Relaxed structures: amorphous SiO2/HfO2 with an oxide layer of 75% Th and 25% Ta

Each slab has the added oxide between SiO2 below and HfO2 above. Learned potentials melted, quenched and relaxed it. DFT then relaxed only its middle, for up to 12 steps.

A slab (Hf24O113Si24Ta2Th6), relaxed in r2SCAN:
169
Lattice="10.5 0 0 0 10.5 0 0 0 30" pbc="T T F"
O 3.003 5.303 5.354
O 2.218 7.992 5.387
O 0.328 6.162 5.587
O 0.389 10.054 5.624
O 3.007 0.001 5.917
O 3.948 2.685 5.908
Si 1.937 6.441 5.892
O 8.006 0.011 6.045
O 5.602 4.932 6.134
O 9.13 8.247 6.113
Si 1.809 9.397 6.149
Si 4.059 4.326 6.2
O 8.254 5.712 6.352
Si 9.46 9.825 6.408
Si 9.542 6.713 6.465
Si 3.913 1.186 6.626
O 5.473 0.71 6.782
Si 6.841 5.403 7.131
Si 6.946 0.243 7.288
O 2.064 6.485 7.517
O 3.537 4.511 7.681
O 1.465 8.93 7.712
O 9.767 10.467 7.898
O 6.519 6.773 7.955
O 10.076 6.903 7.992
O 3.166 1.264 8.072
O 7.665 1.368 8.24
O 7.048 4.171 8.187
O 6.835 9.361 8.158
Si 1.074 7.456 8.352
Si 9.141 1.09 8.914
Si 2.547 4.944 8.855
O 0.893 4.779 9.01
Si 6.793 7.977 9.014
O 10.055 2.446 9.15
Si 3.679 2.091 9.409
O 5.151 2.756 9.389
O 2.487 3.287 9.54
Si 6.319 3.923 9.66
O 3.269 6.068 9.72
Si 0.711 3.346 9.812
O 8.152 7.701 9.797
O 1.195 7.525 9.932
O 5.453 7.842 9.938
O 5.51 5.233 10.123
O 9.028 0.401 10.386
Si 4.65 6.529 10.498
O 3.352 1.179 10.618
O 7.388 3.748 10.865
O 0.583 3.225 11.382
Si 0.957 6.964 11.445
Si 8.353 7.414 11.39
O 3.689 9.36 11.465
O 1.552 5.513 11.711
O 9.883 7 11.721
O 7.344 6.268 11.85
Si 8.589 10.457 11.913
Si 3.383 0.367 12.002
O 4.165 6.892 12.002
O 8.2 8.87 12.04
O 7.201 0.707 12.224
Si 7.253 4.653 12.319
Si 1.542 4.091 12.488
O 1.721 7.967 12.464
O 2.95 3.383 12.582
Si 3.37 8.213 12.551
O 2.013 0.425 12.796
O 4.68 0.87 12.848
O 5.81 4.332 12.906
O 9.73 0.127 13.043
Si 6.152 0.42 13.446
O 8.438 4.474 13.364
O 0.735 3.901 13.861
O 3.669 8.795 14
O 6.27 9.487 14.127
Th 0.674 1.619 14.28
Th 4.484 3.275 14.377
O 0.323 6.459 14.417
O 6.345 1.584 14.539
Th 10.361 8.484 14.456
O 8.475 7.648 14.925
O 3.226 5.161 14.978
O 2.954 1.446 15.129
O 9.372 2.473 15.283
Th 9.524 4.987 15.288
Hf 3.025 9.963 15.491
O 0.926 10.289 15.634
O 1.964 8.028 15.769
O 5.867 3.614 16.029
Th 6.566 8.259 16.021
Ta 2.797 6.412 16.241
O 4.55 7.059 16.375
Th 7.423 2.078 16.463
O 4.601 9.953 16.671
O 7.88 10.075 16.692
O 1.089 5.282 16.753
O 7.99 6.095 16.943
O 8.806 3.717 17.463
O 2.947 6.177 18.352
O 6.341 8.851 18.45
O 2.752 0.847 18.5
O 9.815 0.849 18.534
O 6.424 0.979 18.494
O 2.962 3.659 18.503
Ta 7.935 5.075 18.511
O 9.908 8.771 18.459
O 2.745 8.891 18.494
O 6.363 3.702 18.577
O 6.157 6.15 18.61
Hf 1.239 4.897 18.694
Hf 8.154 9.996 18.726
Hf 4.541 10.054 18.724
O 9.836 5.758 18.836
Hf 1.049 10.02 18.907
Hf 4.64 4.757 18.953
O 0.894 3.242 19.831
Hf 2.836 2.186 19.974
Hf 9.822 7.404 20.034
Hf 2.839 7.507 20.039
Hf 9.754 2.112 20.104
Hf 6.41 2.25 20.073
O 8.227 3.342 20.09
Hf 6.327 7.504 20.066
O 4.569 8.608 20.237
O 8.112 8.553 20.228
O 4.57 0.821 20.419
O 4.611 3.319 20.362
O 1.264 6.056 20.431
O 7.969 6.055 20.419
O 1.061 8.585 20.354
O 1.095 0.78 20.524
O 8.056 0.769 20.511
O 4.479 6.051 20.52
O 2.826 1.94 22.171
O 6.323 1.941 22.168
O 9.825 1.942 22.169
O 2.827 7.188 22.155
O 6.33 7.191 22.154
O 9.833 7.188 22.152
O 6.328 4.662 22.347
O 2.83 4.659 22.354
O 9.829 4.661 22.352
O 2.828 9.913 22.359
O 6.327 9.915 22.363
O 9.83 9.915 22.356
Hf 1.08 5.776 22.635
Hf 4.579 5.777 22.634
Hf 8.079 5.779 22.633
Hf 1.078 0.529 22.651
Hf 4.577 0.53 22.655
Hf 8.079 0.53 22.652
Hf 6.328 3.197 23.748
Hf 2.828 8.437 23.743
Hf 6.329 8.439 23.744
Hf 9.83 8.438 23.74
Hf 2.829 3.194 23.753
Hf 9.826 3.195 23.75
O 1.074 1.895 24.125
O 4.58 1.899 24.128
O 8.076 1.9 24.124
O 1.078 7.14 24.111
O 4.582 7.145 24.106
O 8.081 7.146 24.106
O 1.079 4.338 24.168
O 4.58 4.343 24.169
O 8.075 4.344 24.167
O 1.078 9.582 24.172
O 4.575 9.586 24.178
O 8.081 9.586 24.173

A slab (Hf24O113Si24Ta2Th6), relaxed in r2SCAN:
169
Lattice="10.5 0 0 0 10.5 0 0 0 29" pbc="T T F"
O 2.867 2.865 5.126
O 5.545 3.432 5.093
O 0.218 3.483 5.088
O 0.972 0.906 5.225
O 7.656 1.917 5.162
O 0.403 8.743 5.282
O 8.999 10.304 5.281
O 10.279 6.094 5.399
O 8.203 4.44 5.497
Si 1.363 2.436 5.615
Si 7.058 3.302 5.71
Si 9.795 4.607 5.849
O 2.228 7.192 5.811
Si 0.024 10.211 5.803
Si 7.805 0.562 6.027
Si 4.264 2.882 5.973
Si 0.621 7.326 6.022
O 6.435 10.212 6.022
O 4.045 9.175 6.272
O 4.459 1.349 6.501
Si 3.308 7.849 6.82
Si 5.028 10.358 6.805
O 4.31 6.599 7.11
O 1.403 2.57 7.237
O 4.238 3.925 7.23
O 6.815 3.069 7.281
O 0.079 10.281 7.44
O 10.083 4.404 7.46
O 8.265 0.832 7.572
O 2.075 5.135 7.642
O 0.199 7.421 7.606
Si 3.682 5.298 7.864
Si 1.043 3.939 8.036
O 2.537 8.238 8.209
O 5.268 10.115 8.384
Si 9.358 0.05 8.493
Si 6.827 3.176 8.836
Si 1.1 7.893 8.875
O 9.951 1.242 9.418
O 7.372 4.516 9.398
O 4.033 5.381 9.416
O 8.375 9.554 9.371
O 6.267 1.925 9.574
O 0.923 3.479 9.577
O 0.132 8.977 9.599
Si 5.277 0.547 9.717
O 8.667 6.915 9.692
O 3.794 1.183 9.847
O 6.092 6.741 10.094
O 1.419 6.992 10.173
Si 7.487 5.98 10.271
Si 9.187 8.404 10.267
Si 0.287 2.197 10.379
Si 4.613 6.32 10.654
O 3.773 7.702 10.864
O 5.718 10.338 11.084
O 1.481 1.387 11.179
Si 3.103 1.718 11.22
O 9.7 2.727 11.432
O 3.266 3.241 11.52
Si 2.26 7.664 11.469
O 7.659 5.436 11.745
O 9.278 8.269 11.827
O 4.582 5.506 11.999
O 1.767 9.022 12.169
O 3.753 0.817 12.453
O 1.97 6.524 12.586
Si 5.316 0.187 12.658
Si 9.765 3.165 12.986
O 6.362 1.196 13.318
O 0.344 4.298 13.257
Th 2.952 4.584 13.297
Si 7.655 5.148 13.337
O 8.222 3.588 13.424
O 5.102 9.403 13.624
Th 10.465 7.321 13.718
Th 1.634 0.235 13.898
O 9.995 1.915 14.011
O 8.684 6.114 14.021
O 6.242 5.181 14.087
O 10.2 9.614 14.256
O 2.168 2.658 14.462
Th 7.742 1.632 15.114
O 1.684 8.374 15.106
O 1.334 5.668 15.168
O 3.879 5.046 15.387
O 3.514 0.054 15.512
Ta 4.991 9.381 15.586
Th 0.668 3.58 15.841
O 4.785 7.514 15.836
Ta 5.748 5.004 15.943
O 6.478 10.37 15.934
O 6.247 3.238 16.016
O 1.146 0.558 16.1
O 9.637 7.501 16.095
Hf 0.016 9.317 16.275
O 8.969 3.245 16.382
O 8.938 0.155 16.57
Th 2.65 6.881 16.569
O 7.183 5.964 16.718
Hf 2.681 0.358 17.48
O 1.721 8.957 17.587
O 1.902 4.97 17.671
O 4.431 9.449 17.675
O 1.645 2.331 17.772
O 4.72 5.038 17.843
Hf 8.604 7.006 17.832
O 9.906 5.33 17.922
O 4.135 1.854 18.081
O 9.81 8.826 18.225
Hf 8.557 3.785 18.354
O 9.318 1.86 18.543
Hf 3.157 3.633 18.458
O 7.292 8.505 18.476
Hf 8.544 10.414 18.518
O 6.754 3.277 19.029
O 6.765 0.351 19.232
O 7.676 5.646 19.179
Hf 5.523 9.017 19.342
O 1.729 0.234 19.36
O 1.899 7.061 19.375
Hf 5.481 1.803 19.601
Hf 0.549 1.91 19.602
Hf 5.809 5.306 19.566
Hf 0.686 5.451 19.56
Hf 0.835 8.761 19.57
O 1.816 3.652 19.946
O 4.941 7.136 19.907
O 9.774 3.751 20.043
O 9.899 7.094 20.023
O 9.822 0.037 20.121
O 4.45 0.081 20.142
O 4.484 3.672 20.09
O 0.503 1.877 21.709
O 5.752 1.876 21.707
O 0.504 5.377 21.71
O 5.754 5.378 21.709
O 0.504 8.876 21.708
O 5.754 8.876 21.709
O 3.225 1.875 21.903
O 8.476 1.874 21.902
O 3.225 5.373 21.904
O 8.476 5.373 21.904
O 3.226 8.872 21.904
O 8.475 8.873 21.904
Hf 4.339 0.124 22.191
Hf 9.589 0.124 22.191
Hf 4.339 3.623 22.192
Hf 9.591 3.623 22.192
Hf 4.34 7.123 22.193
Hf 9.59 7.125 22.192
Hf 1.753 1.872 23.292
Hf 7.003 1.872 23.292
Hf 1.753 5.372 23.295
Hf 7.004 5.372 23.294
Hf 1.754 8.87 23.294
Hf 7.003 8.871 23.293
O 0.458 0.126 23.666
O 2.899 0.122 23.715
O 5.707 0.127 23.665
O 8.149 0.122 23.715
O 0.457 3.626 23.666
O 2.899 3.622 23.718
O 5.708 3.626 23.664
O 8.149 3.622 23.717
O 0.457 7.127 23.668
O 2.898 7.12 23.717
O 5.707 7.126 23.668
O 8.148 7.121 23.716

A slab (Hf24O113Si24Ta2Th6), relaxed in r2SCAN:
169
Lattice="10.5 0 0 0 10.5 0 0 0 30" pbc="T T F"
O 1.528 5.65 5.458
O 10.086 7.745 5.558
O 7.409 8.107 5.646
O 4.692 8.739 5.599
O 2.846 0.21 5.707
O 0.362 1.265 5.734
O 2.357 2.89 5.66
O 3.949 4.829 6.083
Si 0.961 7.053 6.14
O 2.122 8.178 6.078
O 8.904 10.155 6.127
Si 1.901 1.433 6.222
Si 2.369 4.428 6.213
Si 8.849 8.543 6.279
Si 3.306 9.261 6.306
O 8.444 2.309 6.359
O 6.804 4.389 6.372
Si 5.981 8.136 6.41
Si 9.491 1.085 6.579
Si 5.364 5.053 6.853
O 5.612 6.641 6.893
Si 8.04 3.655 7.182
O 9.398 4.539 7.434
O 1.598 4.3 7.669
O 0.579 6.617 7.657
O 6.166 9.104 7.717
O 1.927 1.31 7.854
O 8.875 8.168 7.853
O 3.611 9.394 7.905
O 9.86 1.13 8.166
Si 0.256 5.11 8.172
O 5.057 4.369 8.284
O 7.438 3.297 8.66
Si 4.966 9.235 8.796
Si 0.757 1.27 8.971
Si 6.038 3.763 9.425
O 5.664 0.019 9.52
Si 8.737 8.017 9.48
O 8.07 6.553 9.69
O 0.257 5.353 9.76
O 2.261 7.131 9.784
O 4.799 7.954 9.774
O 0.196 2.53 9.901
O 1.214 0.166 10.063
O 5.305 2.518 10.113
O 10.205 7.922 10.22
O 7.921 9.288 10.272
Si 7.011 0.204 10.44
Si 0.827 6.726 10.439
O 8.255 1.313 10.482
O 6.364 4.873 10.558
Si 3.489 7.679 10.706
Si 9.35 2.572 10.866
O 8.742 4.062 10.874
Si 7.85 5.437 10.888
O 3.07 9.133 11.222
O 3.381 1.126 11.298
Si 2.225 10.481 11.36
Si 4.879 1.729 11.477
O 6.145 0.668 11.779
O 1.134 6.389 11.988
O 3.691 6.718 11.977
O 8.114 6.252 12.231
O 9.812 2.167 12.357
O 4.757 2.797 12.64
O 1.309 10.384 12.671
Th 9.467 10.266 12.865
Si 2.462 6.237 12.968
O 2.744 4.601 13.232
O 9.732 8.093 13.312
Si 9.037 6.616 13.545
Si 4.194 3.866 13.719
O 5.329 4.963 13.86
O 9.947 5.3 13.899
O 5.726 7.687 14.082
Th 0.546 3.148 14.318
O 2.267 7.044 14.335
O 7.736 10.086 14.289
O 10.255 0.764 14.628
O 8.083 6.747 14.862
O 3.745 2.957 14.986
O 4.881 10.307 15.098
Ta 6.284 9.127 15.177
Ta 5.776 6.169 15.372
Th 1.334 9.398 15.529
O 9.347 3.167 15.592
O 1.158 4.553 15.841
O 2.467 0.654 15.978
O 4.098 5.768 16.066
Hf 4.323 1.457 16.174
O 6.896 4.906 16.234
O 0.305 7.113 16.341
O 6.338 1.998 16.389
Th 9.301 5.416 16.371
Hf 2.16 6.241 16.432
Th 8.501 1.065 16.454
O 6.008 7.691 16.584
O 7.034 9.826 16.831
O 10.089 9.812 16.843
O 2.648 8.267 17.015
O 4.288 2.215 18.098
Th 6.51 3.604 18.157
O 8.409 2.429 18.266
O 1.91 5.441 18.318
O 8.284 5.228 18.414
O 1.331 2.685 18.625
O 4.678 4.883 18.637
O 4.75 9.978 18.586
O 1.397 10.437 18.691
O 8.346 10.499 18.726
Hf 6.726 9.129 18.771
Hf 10.086 9.327 18.821
Hf 2.971 3.618 18.941
Hf 2.879 9.056 18.931
O 8.591 7.964 19.062
O 0.963 7.979 19.362
O 6.256 7.389 19.672
O 6.408 2.2 20.042
O 3.327 7.419 19.986
Hf 4.758 0.982 20.123
Hf 1.422 6.238 20.129
Hf 8.199 6.243 20.076
Hf 1.205 1.385 20.167
Hf 8.371 1.417 20.183
Hf 4.839 6.108 20.185
O 3.145 2.271 20.447
O 10.077 5.535 20.538
O 10.014 2.378 20.555
O 2.997 4.919 20.647
O 6.611 5.005 20.616
O 3.116 10.203 20.648
O 6.497 10.162 20.56
O 10.063 10.319 20.603
O 1.311 0.935 22.274
O 4.812 0.933 22.276
O 8.314 0.936 22.275
O 1.314 6.183 22.273
O 4.813 6.184 22.271
O 8.312 6.186 22.273
O 1.316 3.657 22.469
O 4.814 3.657 22.47
O 8.314 3.658 22.469
O 1.319 8.908 22.471
O 4.815 8.907 22.471
O 8.314 8.909 22.47
Hf 3.065 4.772 22.757
Hf 6.565 4.772 22.757
Hf 10.065 4.772 22.756
Hf 3.067 10.022 22.761
Hf 6.565 10.022 22.76
Hf 10.066 10.022 22.758
Hf 1.315 2.185 23.858
Hf 4.815 2.187 23.86
Hf 8.315 2.187 23.858
Hf 1.316 7.435 23.857
Hf 4.814 7.434 23.858
Hf 8.314 7.436 23.857
O 3.063 0.894 24.23
O 6.564 0.893 24.23
O 10.065 0.89 24.23
O 3.067 6.143 24.227
O 6.563 6.142 24.227
O 10.063 6.14 24.228
O 3.065 3.335 24.287
O 6.565 3.334 24.284
O 10.065 3.331 24.281
O 3.065 8.584 24.289
O 6.564 8.583 24.286
O 10.065 8.58 24.281

A slab (Hf24O113Si24Ta2Th6), relaxed in r2SCAN:
169
Lattice="10.5 0 0 0 10.5 0 0 0 30" pbc="T T F"
O 2.196 9.582 5.383
O 3.457 1.497 5.522
O 4.907 9.695 5.542
O 2.229 6.995 5.668
O 3.56 4.339 5.765
O 10.252 8.343 5.898
Si 3.481 10.419 5.953
Si 1.383 8.343 6.102
O 7.583 8.795 6.153
Si 2.72 5.62 6.432
Si 3.714 2.834 6.452
Si 6.082 9.27 6.618
O 9.355 0.16 6.738
O 10.402 2.577 6.663
O 1.267 4.969 6.752
Si 9.071 9.065 6.809
O 5.261 2.635 6.972
O 6.335 0.138 7.433
Si 0.986 3.529 7.427
Si 9.438 1.567 7.519
O 2.467 2.821 7.549
O 5.471 8.047 7.482
O 3.37 10.364 7.594
O 7.912 2.169 7.672
O 3.667 6.087 7.678
O 1.453 8.596 7.708
Si 6.341 1.71 7.788
O 9.073 8.654 8.398
Si 4.519 7.212 8.491
Si 2.511 9.425 8.611
O 0.241 3.894 8.8
O 10.253 1.353 8.913
O 9.43 6.233 9.138
O 3.45 8.221 9.202
O 6.014 2.084 9.334
O 5.348 6.445 9.587
Si 9.376 7.745 9.71
O 1.546 10.142 9.688
Si 10.216 4.93 9.947
Si 0.506 0.787 10.176
O 3.794 3.015 10.481
O 7.977 7.802 10.482
Si 5.425 2.92 10.564
O 1.141 5.443 10.613
O 3.782 0.464 10.725
O 0.184 8.116 10.716
O 5.521 8.986 10.731
O 1.47 1.865 10.911
O 5.955 4.42 10.871
O 9.359 4.191 11.141
Si 5.179 5.828 11.063
O 9.866 0.33 11.274
Si 3.045 1.813 11.258
Si 6.761 8.176 11.435
Si 4.281 9.649 11.539
O 3.642 5.702 11.562
O 2.97 8.684 11.634
O 5.856 2.18 11.91
Si 2.053 5.553 11.937
Si 1.387 8.355 11.859
O 6.044 6.804 12.028
O 7.37 9.089 12.561
O 1.547 6.95 12.696
O 0.989 9.614 12.838
Si 10.231 0.163 12.868
O 3.291 1.872 12.877
O 1.819 4.417 13.042
O 4.845 10.113 12.995
Th 8.635 3.194 13.147
O 10.472 1.696 13.382
Ta 5.265 1.556 13.694
O 7.148 1.466 13.802
O 9.322 9.906 14
O 8.637 5.023 14.347
Th 6.752 9.336 14.612
Th 2.045 2.914 14.685
O 4.889 3.047 14.748
O 7.344 7.262 14.828
O 10.043 7.28 14.882
Si 8.645 6.436 15.155
O 5.031 0.474 15.313
O 8.873 2.632 15.486
O 3.204 4.689 15.606
Ta 10.319 9.205 15.597
O 0.61 4.379 15.68
Th 1.809 6.377 15.732
O 1.564 8.735 15.849
O 7.566 0.322 16.203
O 10.3 0.56 16.19
Si 8.829 1.276 16.407
O 2.775 2.227 16.704
Hf 4.749 3.818 16.712
O 5.679 8.762 16.7
O 8.711 6.16 16.799
O 5.693 5.493 16.916
O 9.169 8.728 16.946
Th 9.496 4.096 17.242
Hf 5.493 0.351 17.301
O 3.33 6.81 17.423
O 5.93 2.303 17.482
O 0.713 6.476 17.762
O 8.857 1.946 17.893
Hf 5.356 7.2 17.882
Hf 9.475 7.419 18.482
O 0.784 3.544 18.614
O 3.854 3.785 18.613
O 3.998 0.73 18.743
Hf 2.465 2.24 18.668
O 6.859 10.295 18.663
O 7.601 4.261 18.815
O 0.531 8.718 18.887
Hf 2.243 7.557 19.024
O 4.07 8.524 18.965
O 7.43 7.388 19.115
O 1.447 0.906 19.714
Th 7.354 2.065 19.731
O 9.516 5.769 19.764
O 5.365 6.044 19.758
Hf 7.302 5.468 20.243
O 2.263 5.926 20.179
O 8.942 0.432 20.309
Hf 7.449 9.397 20.327
Hf 0.48 4.458 20.377
Hf 3.999 4.703 20.378
Hf 0.28 10.046 20.395
Hf 4.243 9.956 20.374
O 5.903 0.66 20.777
O 2.337 3.362 20.794
O 5.852 3.712 20.831
O 9.253 8.441 20.763
O 2.288 8.867 20.796
O 9.338 3.351 20.861
O 5.704 8.585 20.914
O 0.52 4.616 22.482
O 4.019 4.615 22.483
O 7.521 4.617 22.482
O 0.519 9.864 22.464
O 4.016 9.863 22.463
O 7.518 9.864 22.466
O 0.521 2.093 22.673
O 4.024 2.09 22.672
O 7.523 2.092 22.674
O 0.52 7.338 22.665
O 4.021 7.338 22.666
O 7.52 7.338 22.665
Hf 2.271 8.455 22.948
Hf 5.771 8.455 22.948
Hf 9.271 8.454 22.948
Hf 2.273 3.207 22.968
Hf 5.772 3.207 22.969
Hf 9.271 3.208 22.968
Hf 0.521 0.618 24.051
Hf 4.022 0.616 24.051
Hf 7.522 0.618 24.053
Hf 0.52 5.874 24.061
Hf 4.02 5.875 24.062
Hf 7.52 5.874 24.063
O 2.268 4.582 24.437
O 5.77 4.583 24.437
O 9.269 4.582 24.437
O 2.272 9.829 24.417
O 5.769 9.829 24.415
O 9.274 9.827 24.416
O 2.272 1.768 24.488
O 5.774 1.767 24.491
O 9.272 1.767 24.49
O 2.269 7.024 24.482
O 5.77 7.025 24.484
O 9.27 7.024 24.483

A slab (Hf24O113Si24Ta2Th6), relaxed in r2SCAN:
169
Lattice="10.5 0 0 0 10.5 0 0 0 30" pbc="T T F"
O 2.8 1.732 5.327
O 3.78 4.45 5.421
O 2.109 9.531 5.56
O 5.702 6.305 5.676
O 2.849 6.98 5.753
Si 3.501 2.99 6.11
Si 4.111 5.93 6.071
O 8.087 7.658 6.146
Si 2.239 0.499 6.258
Si 1.842 8.138 6.402
O 8.111 5.045 6.548
Si 7.133 6.383 6.548
O 0.204 7.961 6.458
O 4.866 2.257 6.6
O 0.777 1.049 6.685
O 9.102 10.183 6.663
Si 9.228 8.556 6.915
O 8.94 2.442 6.973
Si 9.775 1.052 7.272
O 2.535 3.349 7.374
O 3.264 0.193 7.539
Si 8.142 3.76 7.574
O 4.159 5.885 7.695
O 6.579 3.515 7.851
O 2.259 8.384 7.97
Si 5.511 2.351 8.074
O 6.653 6.576 8.09
O 4.837 8.443 8.104
Si 3.508 9.333 8.433
Si 5.133 6.892 8.539
O 8.918 8.432 8.506
O 6.283 1.079 8.72
O 9.939 0.973 8.892
Si 2.794 3.078 8.944
O 4.367 2.756 9.143
O 8.663 4.085 9.084
O 1.864 1.83 9.364
Si 0.565 1.157 10.03
Si 8.304 8.583 10.005
O 3.547 9.721 9.974
O 4.764 6.554 10.057
O 2.47 4.168 10.15
Si 6.944 0.969 10.271
O 8.02 10.173 10.27
O 6.864 7.867 10.352
Si 8.004 4.036 10.548
O 7.559 2.465 10.704
O 6.708 5.026 10.738
O 1.079 10.282 10.726
Si 6.118 6.515 10.937
O 9.213 7.668 11.028
O 10.38 2.043 11.166
Si 2.491 9.639 11.204
O 5.87 0.568 11.376
O 2.222 8.049 11.384
O 9.075 4.886 11.466
Si 2.511 4.126 11.794
Si 9.401 6.387 12.034
O 2.908 5.673 12.348
O 5.782 6.894 12.445
O 3.542 3.142 12.518
O 1.052 3.879 12.474
O 0.433 6.441 12.455
Si 1.91 6.983 12.523
O 3.245 10.23 12.492
Si 0.149 2.545 12.691
Th 5.777 9.435 12.899
O 8.551 6.57 13.414
O 9.251 2.52 13.473
O 1.044 1.48 13.555
O 7.76 9.916 13.552
O 2.283 7.568 13.981
Th 3.251 1.452 14.135
Th 4.719 5.873 14.227
O 0.255 9.367 14.43
O 4.985 0.153 14.595
Th 9.236 0.538 14.632
O 5.091 8.002 14.692
Si 8.434 5.941 14.899
O 7.011 5.123 14.994
O 4.745 3.593 15.131
Si 1.517 8.621 15.053
O 9.667 4.939 15.274
O 2.657 9.683 15.555
O 7.548 1.649 15.866
O 8.482 7.085 16.043
Hf 6.653 3.325 16.063
O 3.704 5.833 16.082
O 2.685 2.167 16.317
O 1.077 7.687 16.29
Hf 4.555 9.211 16.315
O 10.415 2.136 16.506
Hf 3.565 3.995 16.88
Ta 10.178 4.064 16.884
O 1.534 4.546 16.894
O 8.43 9.853 16.961
O 6.117 8.023 17.187
O 5.094 0.276 17.285
O 8.287 3.656 17.29
O 5.372 3.084 17.572
Ta 8.157 8.163 17.569
Hf 1.538 1.639 17.949
O 3.575 8.171 17.988
Th 1.579 6.779 18.14
Th 8.619 1.476 18.301
O 10.076 5.387 18.349
O 0.1 0.255 18.541
O 3.618 5.499 18.594
O 6.52 5.506 18.553
O 2.955 0.368 18.698
O 9.755 8.13 18.674
Hf 4.741 1.5 18.808
O 0.172 2.934 18.833
O 2.961 2.931 18.801
Hf 5.233 7.029 18.784
O 6.683 0.848 19.128
O 7.24 8.128 19.331
O 8.345 3.105 19.988
O 1.579 8.206 20
Hf 10.424 9.505 20.125
O 5.139 3.119 20.21
Hf 3.472 4.334 20.243
Hf 6.774 4.409 20.162
Hf 10.019 4.397 20.165
Hf 3.146 9.482 20.16
O 4.905 8.391 20.27
Hf 6.584 9.714 20.297
O 1.486 5.15 20.518
O 8.586 10.411 20.566
O 4.788 0.36 20.665
O 8.47 5.562 20.742
O 5.011 5.659 20.723
O 1.48 0.182 20.787
O 3.225 4.33 22.338
O 6.725 4.329 22.34
O 10.225 4.331 22.341
O 3.226 9.579 22.339
O 6.725 9.58 22.339
O 10.224 9.581 22.338
O 3.226 1.606 22.534
O 6.726 1.607 22.536
O 10.225 1.607 22.535
O 3.226 6.857 22.536
O 6.727 6.856 22.536
O 10.227 6.859 22.532
Hf 1.474 0.494 22.821
Hf 4.976 0.494 22.823
Hf 8.474 0.495 22.823
Hf 1.475 5.745 22.824
Hf 4.976 5.744 22.824
Hf 8.476 5.744 22.823
Hf 3.226 3.08 23.922
Hf 6.725 3.081 23.924
Hf 10.226 3.08 23.924
Hf 3.226 8.33 23.923
Hf 6.727 8.329 23.923
Hf 10.226 8.329 23.922
O 1.475 1.934 24.346
O 4.975 1.934 24.348
O 8.476 1.936 24.348
O 1.479 4.375 24.296
O 4.972 4.375 24.297
O 8.472 4.376 24.298
O 1.474 7.184 24.348
O 4.976 7.184 24.348
O 8.478 7.184 24.348
O 1.474 9.625 24.294
O 4.975 9.624 24.296
O 8.474 9.625 24.296
